Relaxed structures from a DFT study of these cases:
- a full inhibitor layer of aniline (bound by aniline + OH* → C6H6N* + H2O) on wurtzite CoO(0001) with 5.7 bridging OH per nm² (a model of cobalt's native oxide)
- an inhibitor layer of aniline (bound by aniline + OH* → C6H6N* + H2O) on wurtzite CoO(0001) with 5.7 bridging OH per nm² (a model of cobalt's native oxide)

They can include metastable forms and reference structures, such as a clean host or a free molecule. Learned potentials proposed many of the starting structures, and made any amorphous part.

A slab (C24Co48H36N4O52), relaxed in r2SCAN+rVV10 with the first 40 atoms held:
164
Lattice="12.7368 0 0 -6.3684 11.0304 0 0 0 27.5" pbc="T T F"
H 1.754 0.906 6
H 8.122 0.905 6.001
H 0.161 3.662 6
H 6.529 3.664 6.001
H -1.429 6.42 6.001
H 4.937 6.42 6
H -3.023 9.176 6.001
H 3.343 9.177 6.001
O 1.616 0.841 6.953
O 7.983 0.842 6.953
O 4.662 0.851 7.036
O 11.029 0.853 7.035
O 0.023 3.599 6.952
O 3.07 3.609 7.035
O 6.391 3.6 6.953
O 9.437 3.61 7.036
O -1.568 6.356 6.953
O 1.477 6.366 7.035
O 4.799 6.357 6.953
O 7.845 6.368 7.035
O -3.161 9.113 6.953
O -0.115 9.124 7.035
O 3.206 9.114 6.953
O 6.253 9.125 7.036
Co -0.131 1.685 7.573
Co 6.237 1.686 7.574
Co -1.722 4.443 7.574
Co 4.645 4.444 7.574
Co -3.314 7.199 7.574
Co 3.053 7.201 7.574
Co -4.906 9.958 7.574
Co 1.461 9.959 7.574
Co 3.227 1.888 7.74
Co 9.595 1.89 7.74
Co 1.635 4.645 7.739
Co 8.002 4.647 7.74
Co 0.044 7.403 7.741
Co 6.411 7.405 7.739
Co -1.549 10.16 7.74
Co 4.818 10.162 7.739
O -0.045 1.861 9.534
O 6.383 1.877 9.502
O 4.695 4.485 9.542
O 3.212 7.324 9.48
O -3.195 7.378 9.537
O 1.489 10.08 9.529
O -4.793 10.16 9.537
O -1.665 4.594 9.572
O 4.766 10.082 9.644
O 3.127 1.811 9.705
O 9.515 1.884 9.663
O 1.548 4.545 9.69
O 7.947 4.601 9.7
O -0.047 7.355 9.703
O 6.358 7.373 9.678
O -1.588 10.094 9.699
Co 4.763 6.344 10.108
Co 3.119 9.176 10.081
Co 7.935 0.902 10.185
Co 11.099 0.921 10.242
Co 4.809 0.954 10.224
Co 1.605 6.434 10.169
Co -3.246 9.207 10.245
Co 1.484 0.927 10.305
Co -0.096 3.661 10.28
Co 6.327 3.671 10.258
Co -1.668 6.419 10.285
Co 7.977 6.462 10.29
Co 6.385 9.246 10.317
Co 3.126 3.642 10.399
Co 9.518 3.676 10.444
Co -0.022 9.185 10.427
O 4.854 6.186 12.034
O 3.159 9.037 11.977
O 8.005 0.75 12.081
O 10.991 0.753 12.12
O 1.762 6.484 12.091
O 4.929 1.065 12.157
O 6.368 3.657 12.207
O 7.941 6.543 12.25
O -3.199 9.218 12.185
O 1.411 1.012 12.29
O -0.081 3.663 12.259
O -1.617 6.441 12.269
O 6.431 9.319 12.255
O 3.006 3.648 12.418
O 9.429 3.633 12.398
O -0.058 9.137 12.47
Co 3.385 7.292 12.668
Co 6.262 7.402 12.668
Co -0.309 1.776 12.839
Co 3.154 1.756 12.793
Co 6.596 1.816 12.843
Co -1.702 4.588 12.815
Co 1.683 9.994 12.768
Co -1.655 10.249 12.824
Co 4.742 4.469 12.852
Co 1.433 4.735 12.916
Co 7.878 4.706 12.939
Co 0.097 7.214 12.86
Co 4.659 10.001 12.919
Co -3.201 7.429 12.968
Co -4.721 10.221 13.035
Co 9.42 1.604 13.341
O 4.759 8.047 13.943
O 3.396 0.204 14.023
O 3.085 10.608 14.129
O 11.142 2.027 14.359
N 0.734 5.981 14.409
N 7.665 2.079 14.531
H -1.063 3.974 14.55
H 7.192 8.368 14.464
H 5.512 3.27 14.667
H 7.774 3.067 14.774
N 7.412 5.168 14.806
H 1.538 6.474 14.795
H 0.328 10.619 14.77
N -3.037 7.731 14.883
H 4.792 7.788 14.872
H 3.326 0.154 14.983
C 5.17 4.246 15.017
C -4.996 9.103 15.046
H 2.922 10.468 15.067
H 11.243 1.565 15.196
H 8.015 5.899 15.185
H 6.036 10.394 15.247
C -1.205 4.804 15.255
C 6.18 5.217 15.349
H 3.166 3.546 15.35
C -0.202 5.77 15.418
H -2.19 7.468 15.375
C -3.699 8.726 15.509
C 3.879 4.337 15.571
C -5.686 10.194 15.59
C 6.933 0.071 15.718
C 7.42 1.389 15.716
H 9.792 3.861 16.043
C -2.209 4.64 16.203
C 5.798 6.225 16.281
C 3.52 5.378 16.407
C -0.211 6.526 16.603
H 6.549 6.944 16.597
C -3.188 9.471 16.603
C -5.109 10.971 16.586
H 2.523 5.437 16.824
C 4.514 6.298 16.781
H 0.577 7.255 16.766
H -0.01 9.392 16.856
C 0.359 10.41 16.902
H 0.748 0.805 16.989
C 7.634 1.993 16.97
H 7.96 3.028 17
H -2.227 9.195 17.02
C -3.87 10.567 17.104
C -2.238 5.429 17.345
C -1.213 6.352 17.549
H 4.272 7.084 17.49
H 2.948 0.103 17.912
H -3.023 5.308 18.082
C 0.601 11.013 18.132
C 7.412 1.302 18.151
H -1.198 6.951 18.453
H 7.583 1.803 19.097
H 0.436 10.472 19.056
